Relaxed structures from a DFT study of tricarbonyl(2,3-dimethylbutadiene)ruthenium adsorbed on diamond(100)-(2×1), with one H on each dimer atom

They can include metastable forms and reference structures, such as a clean host or a free molecule. Learned potentials proposed many of the starting structures, and made any amorphous part.

A slab (C137H42O3Ru), relaxed in r2SCAN+rVV10 with the first 64 atoms held:
183
Lattice="10.0616 0 0 0 10.0616 0 0 0 29" pbc="T T F"
H 0 0.053 5.001
H 2.515 0.054 5
H 5.031 0.055 5
H 7.546 0.054 5
H 0 2.539 5.028
H 2.516 2.54 5.028
H 5.031 2.541 5.029
H 7.546 2.54 5.028
H 0 5.085 5
H 2.516 5.085 5
H 5.031 5.085 5.001
H 7.546 5.085 5
H 0 7.57 5.028
H 2.517 7.57 5.029
H 5.031 7.57 5.028
H 7.545 7.57 5.029
C 0 0.473 6.012
C 2.515 0.473 6.011
C 5.031 0.474 6.012
C 7.546 0.473 6.011
C 0 2.096 6.029
C 2.515 2.097 6.029
C 5.031 2.097 6.03
C 7.546 2.097 6.029
C 0 5.504 6.012
C 2.515 5.504 6.012
C 5.031 5.504 6.012
C 7.546 5.504 6.012
C 0 7.127 6.03
C 2.516 7.127 6.03
C 5.031 7.127 6.029
C 7.546 7.127 6.03
C 1.258 0.11 6.818
C 3.773 0.11 6.818
C 6.288 0.11 6.818
C 8.804 0.11 6.818
C 1.258 2.446 6.843
C 3.773 2.446 6.844
C 6.289 2.446 6.844
C 8.804 2.446 6.843
C 1.258 5.141 6.818
C 3.773 5.141 6.819
C 6.288 5.141 6.819
C 8.804 5.141 6.818
C 1.258 7.477 6.843
C 3.774 7.477 6.843
C 6.288 7.477 6.843
C 8.804 7.477 6.843
C 1.258 3.808 7.638
C 3.773 3.808 7.638
C 6.289 3.808 7.638
C 8.804 3.808 7.638
C 1.258 8.839 7.638
C 3.773 8.839 7.638
C 6.288 8.839 7.638
C 8.804 8.839 7.638
C 1.258 1.258 7.823
C 3.773 1.258 7.823
C 6.288 1.258 7.823
C 8.804 1.258 7.823
C 1.258 6.289 7.823
C 3.773 6.289 7.824
C 6.288 6.289 7.824
C 8.804 6.289 7.823
C 0 3.809 8.563
C 2.515 3.809 8.564
C 5.031 3.809 8.563
C 7.546 3.809 8.563
C 0 8.839 8.563
C 2.515 8.839 8.564
C 5.031 8.839 8.563
C 7.546 8.839 8.563
C 0 1.261 8.675
C 2.515 1.261 8.675
C 5.03 1.261 8.675
C 7.546 1.26 8.675
C 0 6.292 8.675
C 2.515 6.292 8.675
C 5.03 6.292 8.675
C 7.546 6.292 8.675
C 0.001 2.555 9.456
C 2.515 2.556 9.457
C 5.03 2.555 9.456
C 7.546 2.555 9.456
C 0 7.587 9.457
C 2.515 7.587 9.457
C 5.031 7.587 9.457
C 7.546 7.587 9.457
C 0 0.008 9.569
C 2.515 0.008 9.569
C 5.031 0.008 9.569
C 7.546 0.008 9.569
C 0 5.04 9.568
C 2.515 5.039 9.569
C 5.031 5.039 9.569
C 7.546 5.04 9.568
C 1.258 2.558 10.308
C 3.773 2.558 10.308
C 6.288 2.558 10.307
C 8.805 2.558 10.307
C 1.258 7.589 10.309
C 3.773 7.589 10.309
C 6.288 7.589 10.308
C 8.804 7.589 10.309
C 1.258 0.009 10.495
C 3.773 0.009 10.495
C 6.288 0.009 10.494
C 8.804 0.009 10.494
C 1.258 5.04 10.494
C 3.773 5.04 10.494
C 6.288 5.04 10.493
C 8.804 5.04 10.493
C 1.258 1.371 11.29
C 3.773 1.371 11.29
C 6.288 1.371 11.289
C 8.804 1.371 11.289
C 1.258 3.707 11.313
C 3.773 3.707 11.312
C 6.288 3.707 11.31
C 8.805 3.707 11.31
C 1.258 6.402 11.29
C 3.773 6.402 11.29
C 6.289 6.402 11.29
C 8.804 6.402 11.29
C 1.258 8.738 11.314
C 3.773 8.738 11.314
C 6.289 8.737 11.313
C 8.804 8.738 11.313
C 0 1.722 12.103
C 2.515 1.722 12.103
C 5.031 1.722 12.103
C 7.546 1.723 12.102
C 0 3.345 12.119
C 2.516 3.345 12.12
C 5.031 3.345 12.119
C 7.546 3.346 12.111
C 0 6.753 12.104
C 2.516 6.752 12.104
C 5.031 6.752 12.103
C 7.546 6.754 12.103
C 0 8.376 12.121
C 2.515 8.375 12.12
C 5.031 8.375 12.12
C 7.546 8.377 12.12
H 2.515 1.281 13.105
H 5.032 1.281 13.105
H 7.546 1.281 13.104
H 10.061 1.279 13.105
H 0.001 3.769 13.13
H 2.516 3.765 13.129
H 5.029 3.766 13.13
H 7.548 3.779 13.115
H -0.001 6.311 13.107
H 2.516 6.31 13.104
H 5.03 6.31 13.106
H 7.548 6.315 13.108
H 2.515 8.794 13.132
H 5.032 8.794 13.132
H 7.545 8.795 13.129
H 10.06 8.795 13.131
H 8.313 2.982 14.873
H 6.81 4.461 14.894
O 1.83 4.935 15.321
O 8.602 8.106 15.403
H 9.688 2.301 15.748
C 8.649 2.62 15.843
H 6.065 5.769 15.82
C 6.441 4.746 15.877
C 0.899 5.224 15.928
C 8.94 7.17 15.973
H 8.058 1.732 16.091
H 5.589 4.099 16.113
C 8.507 3.637 16.935
C 7.478 4.625 16.952
Ru 9.449 5.649 17.013
H 0.256 3.042 17.928
C 9.452 3.689 18.017
H 6.825 6.39 17.991
C 7.509 5.551 18.052
C 0.305 6.576 18.409
H 9.107 3.823 19.035
H 7.676 5.193 19.06
O 0.826 7.099 19.284

A slab (C137H42O3Ru), relaxed in r2SCAN+rVV10 with the first 64 atoms held:
183
Lattice="10.0616 0 0 0 10.0616 0 0 0 29" pbc="T T F"
H 0 0.053 5.001
H 2.515 0.054 5
H 5.031 0.055 5
H 7.546 0.054 5
H 0 2.539 5.028
H 2.516 2.54 5.028
H 5.031 2.541 5.029
H 7.546 2.54 5.028
H 0 5.085 5
H 2.516 5.085 5
H 5.031 5.085 5.001
H 7.546 5.085 5
H 0 7.57 5.028
H 2.517 7.57 5.029
H 5.031 7.57 5.028
H 7.545 7.57 5.029
C 0 0.473 6.012
C 2.515 0.473 6.011
C 5.031 0.474 6.012
C 7.546 0.473 6.011
C 0 2.096 6.029
C 2.515 2.097 6.029
C 5.031 2.097 6.03
C 7.546 2.097 6.029
C 0 5.504 6.012
C 2.515 5.504 6.012
C 5.031 5.504 6.012
C 7.546 5.504 6.012
C 0 7.127 6.03
C 2.516 7.127 6.03
C 5.031 7.127 6.029
C 7.546 7.127 6.03
C 1.258 0.11 6.818
C 3.773 0.11 6.818
C 6.288 0.11 6.818
C 8.804 0.11 6.818
C 1.258 2.446 6.843
C 3.773 2.446 6.844
C 6.289 2.446 6.844
C 8.804 2.446 6.843
C 1.258 5.141 6.818
C 3.773 5.141 6.819
C 6.288 5.141 6.819
C 8.804 5.141 6.818
C 1.258 7.477 6.843
C 3.774 7.477 6.843
C 6.288 7.477 6.843
C 8.804 7.477 6.843
C 1.258 3.808 7.638
C 3.773 3.808 7.638
C 6.289 3.808 7.638
C 8.804 3.808 7.638
C 1.258 8.839 7.638
C 3.773 8.839 7.638
C 6.288 8.839 7.638
C 8.804 8.839 7.638
C 1.258 1.258 7.823
C 3.773 1.258 7.823
C 6.288 1.258 7.823
C 8.804 1.258 7.823
C 1.258 6.289 7.823
C 3.773 6.289 7.824
C 6.288 6.289 7.824
C 8.804 6.289 7.823
C 0 3.808 8.563
C 2.515 3.808 8.563
C 5.031 3.808 8.563
C 7.546 3.808 8.563
C 0 8.84 8.563
C 2.515 8.839 8.563
C 5.03 8.84 8.563
C 7.546 8.84 8.563
C 0 1.261 8.675
C 2.515 1.261 8.675
C 5.031 1.261 8.675
C 7.546 1.261 8.675
C 0 6.292 8.675
C 2.515 6.292 8.675
C 5.03 6.292 8.675
C 7.546 6.292 8.675
C 0 2.556 9.457
C 2.515 2.556 9.457
C 5.031 2.556 9.457
C 7.546 2.556 9.457
C 0.001 7.587 9.456
C 2.515 7.587 9.457
C 5.03 7.587 9.456
C 7.546 7.587 9.456
C 0 0.008 9.569
C 2.515 0.008 9.569
C 5.031 0.008 9.569
C 7.546 0.008 9.569
C 0 5.039 9.568
C 2.515 5.039 9.569
C 5.031 5.039 9.568
C 7.546 5.039 9.568
C 1.258 2.558 10.309
C 3.773 2.558 10.309
C 6.288 2.558 10.308
C 8.804 2.558 10.308
C 1.258 7.589 10.308
C 3.773 7.589 10.308
C 6.288 7.589 10.307
C 8.805 7.589 10.307
C 1.258 0.009 10.495
C 3.773 0.009 10.495
C 6.288 0.009 10.494
C 8.804 0.009 10.494
C 1.258 5.04 10.494
C 3.773 5.04 10.494
C 6.288 5.039 10.493
C 8.804 5.039 10.493
C 1.258 1.371 11.29
C 3.773 1.371 11.29
C 6.289 1.371 11.289
C 8.804 1.371 11.289
C 1.258 3.707 11.314
C 3.773 3.707 11.313
C 6.289 3.707 11.314
C 8.804 3.707 11.314
C 1.258 6.402 11.289
C 3.773 6.402 11.288
C 6.288 6.401 11.286
C 8.805 6.401 11.286
C 1.258 8.738 11.313
C 3.773 8.738 11.313
C 6.288 8.738 11.313
C 8.804 8.738 11.313
C 0 1.721 12.104
C 2.515 1.722 12.103
C 5.031 1.722 12.103
C 7.546 1.72 12.103
C 0 3.344 12.121
C 2.516 3.345 12.121
C 5.031 3.345 12.12
C 7.546 3.343 12.12
C 0 6.751 12.102
C 2.516 6.751 12.103
C 5.031 6.752 12.101
C 7.547 6.751 12.094
C 0 8.374 12.12
C 2.515 8.374 12.12
C 5.031 8.374 12.12
C 7.546 8.374 12.118
H 2.515 1.281 13.106
H 5.032 1.281 13.105
H 7.546 1.281 13.104
H 10.061 1.281 13.106
H -0.001 3.765 13.132
H 2.516 3.765 13.131
H 5.03 3.765 13.131
H 7.548 3.761 13.133
H 0.001 6.307 13.104
H 2.516 6.31 13.103
H 5.028 6.309 13.103
H 7.549 6.295 13.088
H -0.001 8.796 13.131
H 2.515 8.794 13.132
H 5.032 8.794 13.132
H 7.546 8.795 13.13
H 8.295 7.136 14.849
H 6.777 5.674 14.865
O 1.791 5.229 15.32
O 8.602 2.02 15.391
H 6.046 4.346 15.772
C 6.406 5.372 15.843
C 8.603 7.508 15.824
H 9.638 7.845 15.75
C 0.863 4.928 15.925
C 8.926 2.96 15.963
H 5.544 6.004 16.08
H 7.992 8.386 16.055
C 7.435 5.497 16.926
C 8.457 6.492 16.917
Ru 9.412 4.488 17.003
H 0.193 7.101 17.927
H 6.785 3.727 17.958
C 7.463 4.571 18.025
C 9.393 6.448 18.008
C 0.27 3.572 18.406
H 7.618 4.929 19.035
H 9.039 6.31 19.022
O 0.792 3.057 19.284

A slab (C137H42O3Ru), relaxed in r2SCAN+rVV10 with the first 64 atoms held:
183
Lattice="10.0616 0 0 0 10.0616 0 0 0 29" pbc="T T F"
H 0 0.053 5.001
H 2.515 0.054 5
H 5.031 0.055 5
H 7.546 0.054 5
H 0 2.539 5.028
H 2.516 2.54 5.028
H 5.031 2.541 5.029
H 7.546 2.54 5.028
H 0 5.085 5
H 2.516 5.085 5
H 5.031 5.085 5.001
H 7.546 5.085 5
H 0 7.57 5.028
H 2.517 7.57 5.029
H 5.031 7.57 5.028
H 7.545 7.57 5.029
C 0 0.473 6.012
C 2.515 0.473 6.011
C 5.031 0.474 6.012
C 7.546 0.473 6.011
C 0 2.096 6.029
C 2.515 2.097 6.029
C 5.031 2.097 6.03
C 7.546 2.097 6.029
C 0 5.504 6.012
C 2.515 5.504 6.012
C 5.031 5.504 6.012
C 7.546 5.504 6.012
C 0 7.127 6.03
C 2.516 7.127 6.03
C 5.031 7.127 6.029
C 7.546 7.127 6.03
C 1.258 0.11 6.818
C 3.773 0.11 6.818
C 6.288 0.11 6.818
C 8.804 0.11 6.818
C 1.258 2.446 6.843
C 3.773 2.446 6.844
C 6.289 2.446 6.844
C 8.804 2.446 6.843
C 1.258 5.141 6.818
C 3.773 5.141 6.819
C 6.288 5.141 6.819
C 8.804 5.141 6.818
C 1.258 7.477 6.843
C 3.774 7.477 6.843
C 6.288 7.477 6.843
C 8.804 7.477 6.843
C 1.258 3.808 7.638
C 3.773 3.808 7.638
C 6.289 3.808 7.638
C 8.804 3.808 7.638
C 1.258 8.839 7.638
C 3.773 8.839 7.638
C 6.288 8.839 7.638
C 8.804 8.839 7.638
C 1.258 1.258 7.823
C 3.773 1.258 7.823
C 6.288 1.258 7.823
C 8.804 1.258 7.823
C 1.258 6.289 7.823
C 3.773 6.289 7.824
C 6.288 6.289 7.824
C 8.804 6.289 7.823
C 0 3.808 8.563
C 2.515 3.808 8.563
C 5.031 3.808 8.564
C 7.546 3.808 8.563
C 0 8.84 8.563
C 2.515 8.839 8.563
C 5.031 8.839 8.563
C 7.546 8.84 8.563
C 0 1.261 8.675
C 2.515 1.261 8.675
C 5.031 1.261 8.675
C 7.546 1.261 8.675
C 0 6.292 8.674
C 2.515 6.292 8.675
C 5.031 6.292 8.675
C 7.546 6.292 8.675
C 0 2.556 9.457
C 2.515 2.556 9.457
C 5.031 2.555 9.457
C 7.546 2.555 9.457
C 0 7.587 9.456
C 2.515 7.587 9.456
C 5.031 7.587 9.457
C 7.546 7.587 9.456
C 0 0.009 9.569
C 2.515 0.009 9.569
C 5.031 0.008 9.569
C 7.546 0.009 9.569
C 0 5.039 9.568
C 2.515 5.039 9.569
C 5.031 5.039 9.569
C 7.546 5.039 9.568
C 1.258 2.558 10.309
C 3.773 2.558 10.309
C 6.289 2.558 10.309
C 8.804 2.558 10.308
C 1.258 7.589 10.307
C 3.772 7.589 10.308
C 6.289 7.589 10.308
C 8.804 7.59 10.306
C 1.258 0.009 10.494
C 3.773 0.009 10.494
C 6.288 0.009 10.494
C 8.804 0.009 10.494
C 1.258 5.04 10.494
C 3.773 5.039 10.494
C 6.289 5.039 10.494
C 8.804 5.04 10.493
C 1.257 1.371 11.29
C 3.773 1.371 11.29
C 6.289 1.371 11.29
C 8.805 1.371 11.289
C 1.258 3.707 11.313
C 3.773 3.707 11.314
C 6.289 3.707 11.313
C 8.805 3.707 11.313
C 1.258 6.402 11.288
C 3.772 6.402 11.288
C 6.289 6.401 11.289
C 8.805 6.403 11.286
C 1.258 8.737 11.312
C 3.772 8.738 11.313
C 6.289 8.738 11.313
C 8.805 8.738 11.312
C 0 1.721 12.104
C 2.515 1.722 12.104
C 5.031 1.721 12.103
C 7.547 1.721 12.103
C 0 3.344 12.121
C 2.515 3.345 12.121
C 5.031 3.344 12.12
C 7.547 3.344 12.119
C -0.001 6.753 12.1
C 2.515 6.752 12.103
C 5.03 6.752 12.101
C 7.548 6.754 12.1
C 0.001 8.375 12.118
C 2.515 8.375 12.119
C 5.03 8.375 12.119
C 7.547 8.376 12.119
H 2.514 1.281 13.106
H 5.031 1.28 13.106
H 7.55 1.279 13.106
H 10.06 1.279 13.105
H 0.001 3.765 13.132
H 2.512 3.765 13.132
H 5.03 3.764 13.132
H 7.549 3.763 13.13
H 2.513 6.31 13.105
H 5.022 6.304 13.101
H 7.561 6.311 13.102
H 10.06 6.308 13.098
H 0.002 8.797 13.126
H 2.514 8.795 13.131
H 5.027 8.799 13.128
H 7.55 8.798 13.13
H 6.665 5.333 14.824
H 6.142 7.368 14.779
O 0.736 5.458 15.415
O 9.151 9.773 15.369
H 7.601 4.114 15.701
H 5.904 8.831 15.738
C 6.81 4.859 15.793
C 5.834 7.742 15.754
H 4.779 7.483 15.891
H 5.887 4.323 16.04
C 0.009 6.142 15.982
C 9.077 8.789 15.954
C 7.123 5.835 16.886
C 6.65 7.18 16.878
Ru 8.865 7.209 17.01
H 8.441 4.494 17.927
H 6.823 9.057 17.912
C 7.958 5.463 17.996
C 7.054 8.001 17.987
C 10.06 7.653 18.433
H 7.678 5.742 19.004
H 7.01 7.611 18.996
O 0.673 7.903 19.324

A slab (C137H42O3Ru), relaxed in r2SCAN+rVV10 with the first 64 atoms held:
183
Lattice="10.0616 0 0 0 10.0616 0 0 0 29" pbc="T T F"
H 0 0.053 5.001
H 2.515 0.054 5
H 5.031 0.055 5
H 7.546 0.054 5
H 0 2.539 5.028
H 2.516 2.54 5.028
H 5.031 2.541 5.029
H 7.546 2.54 5.028
H 0 5.085 5
H 2.516 5.085 5
H 5.031 5.085 5.001
H 7.546 5.085 5
H 0 7.57 5.028
H 2.517 7.57 5.029
H 5.031 7.57 5.028
H 7.545 7.57 5.029
C 0 0.473 6.012
C 2.515 0.473 6.011
C 5.031 0.474 6.012
C 7.546 0.473 6.011
C 0 2.096 6.029
C 2.515 2.097 6.029
C 5.031 2.097 6.03
C 7.546 2.097 6.029
C 0 5.504 6.012
C 2.515 5.504 6.012
C 5.031 5.504 6.012
C 7.546 5.504 6.012
C 0 7.127 6.03
C 2.516 7.127 6.03
C 5.031 7.127 6.029
C 7.546 7.127 6.03
C 1.258 0.11 6.818
C 3.773 0.11 6.818
C 6.288 0.11 6.818
C 8.804 0.11 6.818
C 1.258 2.446 6.843
C 3.773 2.446 6.844
C 6.289 2.446 6.844
C 8.804 2.446 6.843
C 1.258 5.141 6.818
C 3.773 5.141 6.819
C 6.288 5.141 6.819
C 8.804 5.141 6.818
C 1.258 7.477 6.843
C 3.774 7.477 6.843
C 6.288 7.477 6.843
C 8.804 7.477 6.843
C 1.258 3.808 7.638
C 3.773 3.808 7.638
C 6.289 3.808 7.638
C 8.804 3.808 7.638
C 1.258 8.839 7.638
C 3.773 8.839 7.638
C 6.288 8.839 7.638
C 8.804 8.839 7.638
C 1.258 1.258 7.823
C 3.773 1.258 7.823
C 6.288 1.258 7.823
C 8.804 1.258 7.823
C 1.258 6.289 7.823
C 3.773 6.289 7.824
C 6.288 6.289 7.824
C 8.804 6.289 7.823
C 0 3.808 8.563
C 2.516 3.808 8.564
C 5.031 3.808 8.564
C 7.546 3.809 8.563
C 0 8.839 8.563
C 2.515 8.839 8.563
C 5.03 8.84 8.563
C 7.546 8.839 8.563
C 0 1.261 8.675
C 2.515 1.261 8.675
C 5.031 1.261 8.675
C 7.546 1.261 8.675
C 0 6.292 8.675
C 2.515 6.292 8.675
C 5.031 6.292 8.676
C 7.546 6.292 8.675
C 0 2.556 9.456
C 2.516 2.556 9.457
C 5.031 2.556 9.457
C 7.546 2.556 9.456
C 0 7.587 9.456
C 2.515 7.587 9.457
C 5.03 7.587 9.457
C 7.546 7.587 9.456
C 0 0.008 9.568
C 2.515 0.008 9.569
C 5.03 0.008 9.568
C 7.546 0.008 9.568
C 0 5.039 9.569
C 2.515 5.039 9.569
C 5.031 5.039 9.569
C 7.546 5.039 9.569
C 1.258 2.558 10.308
C 3.773 2.558 10.309
C 6.288 2.558 10.308
C 8.804 2.558 10.307
C 1.258 7.589 10.308
C 3.773 7.589 10.308
C 6.288 7.589 10.308
C 8.804 7.589 10.307
C 1.258 0.009 10.494
C 3.773 0.009 10.494
C 6.288 0.009 10.493
C 8.804 0.009 10.493
C 1.258 5.039 10.494
C 3.773 5.039 10.495
C 6.288 5.039 10.495
C 8.804 5.039 10.494
C 1.258 1.371 11.289
C 3.773 1.371 11.29
C 6.288 1.371 11.289
C 8.804 1.371 11.287
C 1.258 3.706 11.314
C 3.773 3.706 11.315
C 6.288 3.706 11.315
C 8.804 3.706 11.314
C 1.258 6.402 11.289
C 3.773 6.402 11.29
C 6.288 6.402 11.288
C 8.804 6.402 11.288
C 1.258 8.738 11.313
C 3.772 8.738 11.312
C 6.288 8.739 11.312
C 8.805 8.738 11.312
C -0.001 1.72 12.101
C 2.515 1.72 12.104
C 5.031 1.72 12.103
C 7.548 1.719 12.1
C 0 3.343 12.119
C 2.515 3.343 12.12
C 5.031 3.343 12.121
C 7.547 3.342 12.121
C 0 6.752 12.101
C 2.515 6.753 12.103
C 5.031 6.753 12.103
C 7.545 6.752 12.101
C 0 8.375 12.12
C 2.515 8.376 12.121
C 5.03 8.377 12.118
C 7.547 8.377 12.117
H -0.001 1.279 13.101
H 2.513 1.28 13.106
H 5.032 1.282 13.106
H 7.55 1.276 13.1
H 0 3.761 13.132
H 2.515 3.762 13.132
H 5.033 3.758 13.134
H 7.546 3.757 13.134
H 0.004 6.306 13.101
H 2.514 6.311 13.105
H 5.031 6.311 13.105
H 7.541 6.299 13.098
H 0.001 8.798 13.13
H 2.514 8.798 13.131
H 5.028 8.802 13.127
H 7.551 8.81 13.124
H 8.571 7.356 14.775
H 6.531 7.837 14.846
O 0.864 0.339 15.362
O 6.565 1.899 15.48
C 8.974 7.054 15.74
H 10.059 7.161 15.703
H 5.303 8.735 15.75
C 6.068 7.961 15.824
H 8.753 5.989 15.878
C 9.947 0.248 15.957
C 7.276 1.186 16.03
H 5.559 7.023 16.069
C 8.405 7.845 16.879
C 7.051 8.287 16.907
Ru 8.387 10.057 17.031
H 0.229 8.05 17.893
C 9.23 8.256 17.983
C 6.673 9.104 18.029
H 5.694 9.567 17.976
C 8.83 1.187 18.459
H 8.853 8.193 18.996
H 6.971 8.82 19.031
O 9.086 1.857 19.351
